Relaxed structures from a DFT study of these cases:
- bulk tetragonal (P4mm) BaTiO3; stress-free
- bulk CsCl-type RhAl; stress-free
- a shorted capacitor of tetragonal (P4mm) BaTiO3 (001) between Rh-ended RhAl(001) electrodes; 17 cation planes thick, ending in BaO, CsCl-type RhAl strained to fit the film, abrupt single-domain model

They can include metastable forms, forms that only their symmetry keeps from distorting, and reference structures, such as a clean host or a free molecule. Many lattices were held, and may come from another functional. Learned potentials proposed many of the starting structures, and made any amorphous part.

A periodic stack of film and electrode (6 Al, 9 Ba, 25 O, 8 Rh and 8 Ti atoms), relaxed in r2SCAN+rVV10 with its third lattice vector free:
56
Lattice="3.9652 0 0 0 3.9652 0 0 0 47.3615" pbc="T T T"
Ba 0 0 0.232
O 1.983 0 2.067
O 0 1.983 2.067
Ti 1.983 1.983 2.169
O 1.983 1.983 4.017
Ba 0 0 4.171
O 1.983 0 6.117
O 0 1.983 6.117
Ti 1.983 1.983 6.258
O 1.983 1.983 8.093
Ba 0 0 8.225
O 1.983 0 10.181
O 0 1.983 10.181
Ti 1.983 1.983 10.324
O 1.983 1.983 12.159
Ba 0 0 12.29
O 1.983 0 14.25
O 0 1.983 14.25
Ti 1.983 1.983 14.395
O 1.983 1.983 16.229
Ba 0 0 16.358
O 1.983 0 18.314
O 0 1.983 18.314
Ti 1.983 1.983 18.459
O 1.983 1.983 20.292
Ba 0 0 20.423
O 1.983 0 22.377
O 0 1.983 22.377
Ti 1.983 1.983 22.521
O 1.983 1.983 24.354
Ba 0 0 24.486
O 1.983 0 26.445
O 0 1.983 26.445
Ti 1.983 1.983 26.588
O 1.983 1.983 28.419
Ba 0 0 28.552
O 1.983 0 30.535
O 0 1.983 30.535
Ti 1.983 1.983 30.672
O 1.983 1.983 32.473
Ba 0 0 32.607
Rh 1.983 1.983 35.601
Rh 0 0 35.652
Al 1.983 0 37.119
Al 0 1.983 37.119
Rh 0 0 38.78
Rh 1.983 1.983 38.778
Al 1.983 0 40.336
Al 0 1.983 40.336
Rh 0 0 41.902
Rh 1.983 1.983 41.939
Al 1.983 0 43.522
Al 0 1.983 43.522
Rh 0 0 44.882
Rh 1.983 1.983 45.12
O 1.983 1.983 47.252
